Relaxed point defects in Nd5Pd2Bi (I4/mcm)

Each is one defect in a periodic cell, named by the atoms that it adds and removes. Nearby atoms may have rearranged, and its site needn't be the most stable one. Unless it was free, the lattice is the bulk crystal's, which may come from another functional.

One Nd vacancy (Bi8Nd39Pd16), relaxed in r2SCAN:
63
Lattice="-8.1759 -8.1759 0 0 -16.3519 0 -16.3519 -16.3519 13.7281" pbc="T T T"
Pd -7.021 -21.406 0
Pd -5.171 -17.465 0
Pd -3.121 -15.197 0
Pd -7.063 -13.347 0
Nd -4.088 -12.264 0
Pd -1.113 -11.181 0
Pd -5.055 -9.331 0
Nd 0 -8.176 0
Pd -3.005 -7.063 0
Nd -4.088 -4.088 0
Pd -1.155 -3.121 0
Nd -9.377 -21.846 1.859
Nd -6.927 -19.166 1.928
Nd -2.682 -17.553 1.859
Nd -5.361 -15.103 1.928
Nd -9.425 -13.537 1.928
Nd -6.975 -10.858 1.859
Nd -2.814 -9.425 1.928
Nd -5.494 -6.975 1.859
Bi -8.176 -16.352 3.446
Bi -4.088 -12.264 3.404
Bi -4.088 -4.088 3.404
Bi -8.176 -8.176 3.522
Nd -13.505 -25.801 4.929
Nd -11.003 -23.252 4.936
Nd -6.9 -21.701 4.936
Nd -9.449 -19.198 4.929
Nd -13.525 -17.628 4.936
Nd -11.022 -15.079 4.929
Nd -6.903 -13.505 4.929
Nd -9.452 -11.003 4.936
Pd -15.248 -27.508 6.864
Pd -11.178 -25.621 6.864
Pd -13.371 -23.424 6.864
Pd -9.269 -21.526 6.864
Nd -12.264 -20.44 6.864
Pd -15.259 -19.354 6.864
Pd -11.157 -17.456 6.864
Nd -8.176 -16.352 6.864
Pd -13.35 -15.259 6.864
Pd -9.28 -13.371 6.864
Nd -12.264 -12.264 6.864
Nd -8.176 -8.176 6.864
Nd -15.076 -29.877 8.792
Nd -17.625 -27.374 8.799
Nd -13.505 -25.801 8.799
Nd -11.003 -23.252 8.792
Nd -15.079 -21.681 8.799
Nd -17.628 -19.179 8.792
Nd -13.525 -17.628 8.792
Nd -11.022 -15.079 8.799
Bi -16.352 -16.352 10.206
Bi -20.44 -28.616 10.324
Bi -16.352 -24.528 10.282
Bi -20.44 -20.44 10.324
Nd -21.713 -31.455 11.8
Nd -15.103 -27.342 11.8
Nd -19.166 -25.777 11.8
Nd -17.601 -21.713 11.8
Nd -19.034 -33.905 11.869
Nd -17.553 -30.022 11.869
Nd -21.846 -23.327 11.869
Nd -15.151 -19.034 11.869

One Pd vacancy (Bi8Nd40Pd15), relaxed in r2SCAN:
63
Lattice="-8.1759 -8.1759 0 0 -16.3519 0 -16.3519 -16.3519 13.7281" pbc="T T T"
Pd -6.984 -21.442 0
Nd -0.213 -16.362 0
Pd -2.945 -15.209 0
Pd -7.029 -13.353 0
Nd -4.098 -12.477 0
Pd -1.002 -11.072 0
Pd -5.184 -9.272 0
Nd -0.259 -8.101 0
Pd -2.998 -7.086 0
Nd -4.014 -4.347 0
Pd -1.089 -2.941 0
Nd -9.313 -21.577 1.92
Nd -6.787 -19.051 1.906
Nd -2.928 -17.653 1.901
Nd -5.389 -15.192 1.901
Nd -9.321 -13.409 1.948
Nd -6.82 -10.908 1.913
Nd -2.881 -9.531 1.919
Nd -5.443 -6.969 1.919
Bi -8.222 -24.491 3.424
Bi -12.228 -20.486 3.424
Bi -8.198 -16.306 3.423
Bi -12.218 -12.286 3.423
Nd -13.592 -25.856 4.948
Nd -11.076 -23.34 4.914
Nd -6.84 -21.632 4.931
Nd -9.368 -19.104 4.931
Nd -11.058 -15.146 4.913
Nd -6.836 -13.466 4.932
Nd -9.378 -10.924 4.932
Nd -13.587 -17.675 4.968
Pd -15.268 -27.532 6.864
Pd -11.196 -25.663 6.864
Nd -8.182 -24.345 6.864
Pd -13.399 -23.46 6.864
Pd -9.27 -21.534 6.864
Nd -12.081 -20.446 6.864
Pd -15.259 -19.347 6.864
Pd -11.186 -17.474 6.864
Nd -8.183 -16.187 6.864
Pd -13.386 -15.274 6.864
Pd -9.265 -13.353 6.864
Nd -12.099 -12.271 6.864
Nd -15.016 -29.808 8.797
Nd -17.544 -27.28 8.797
Nd -13.592 -25.856 8.781
Nd -11.076 -23.34 8.814
Nd -15.012 -21.642 8.796
Nd -17.554 -19.1 8.796
Nd -13.587 -17.675 8.761
Nd -11.058 -15.146 8.815
Bi -16.398 -32.667 10.304
Bi -20.404 -28.662 10.304
Bi -16.374 -24.481 10.305
Bi -20.394 -20.462 10.305
Nd -19.28 -34.005 11.827
Nd -21.741 -31.543 11.827
Nd -17.489 -29.753 11.808
Nd -14.963 -27.227 11.822
Nd -19.233 -25.883 11.81
Nd -21.795 -23.321 11.81
Nd -17.497 -21.585 11.78
Nd -14.996 -19.084 11.816

One Bi vacancy (Bi7Nd40Pd16), relaxed in r2SCAN:
63
Lattice="-8.1759 -8.1759 0 0 -16.3519 0 -16.3519 -16.3519 13.7281" pbc="T T T"
Pd -7.09 -21.571 0.036
Pd -5.182 -17.461 0.023
Nd -8.176 -16.352 0.008
Pd -2.957 -15.266 0.036
Pd -7.067 -13.358 0.023
Nd -4.088 -12.264 0.031
Pd -1.109 -11.17 0.023
Pd -5.219 -9.261 0.036
Pd -2.994 -7.067 0.023
Nd -4.088 -4.088 0.031
Pd -1.086 -2.957 0.036
Nd -9.448 -21.716 1.928
Nd -6.926 -19.19 1.93
Nd -2.811 -17.624 1.928
Nd -5.338 -15.102 1.93
Nd -9.426 -13.513 1.93
Nd -6.904 -10.987 1.928
Nd -2.838 -9.426 1.93
Nd -5.365 -6.904 1.928
Bi -8.176 -16.352 3.432
Bi -4.088 -12.264 3.432
Bi -4.088 -4.088 3.432
Nd -13.513 -25.778 4.934
Nd -10.987 -23.255 4.936
Nd -6.904 -21.716 4.936
Nd -9.426 -19.19 4.934
Nd -13.541 -17.624 4.936
Nd -11.014 -15.102 4.934
Nd -6.926 -13.513 4.934
Nd -9.448 -10.987 4.936
Pd -15.243 -27.522 6.841
Pd -11.133 -25.613 6.828
Pd -13.358 -23.419 6.841
Pd -9.261 -21.571 6.828
Nd -12.264 -20.44 6.833
Pd -15.266 -19.309 6.828
Pd -11.17 -17.461 6.841
Pd -13.395 -15.266 6.828
Pd -9.285 -13.358 6.841
Nd -12.264 -12.264 6.833
Nd -16.352 -16.352 6.93
Nd -8.176 -16.352 6.856
Nd -15.089 -29.868 8.774
Nd -17.614 -27.352 8.778
Nd -13.528 -25.79 8.778
Nd -11.012 -23.265 8.774
Nd -15.09 -21.704 8.778
Nd -17.615 -19.188 8.774
Nd -13.516 -17.615 8.774
Nd -11 -15.09 8.778
Bi -16.352 -24.528 10.296
Bi -12.264 -20.44 10.296
Bi -16.352 -16.352 10.296
Bi -12.264 -12.264 10.296
Nd -19.188 -33.967 11.818
Nd -21.704 -31.442 11.815
Nd -17.615 -29.868 11.818
Nd -15.09 -27.352 11.815
Nd -19.176 -25.79 11.815
Nd -21.692 -23.265 11.818
Nd -17.614 -21.704 11.815
Nd -15.089 -19.188 11.818
Nd -16.352 -16.352 13.662
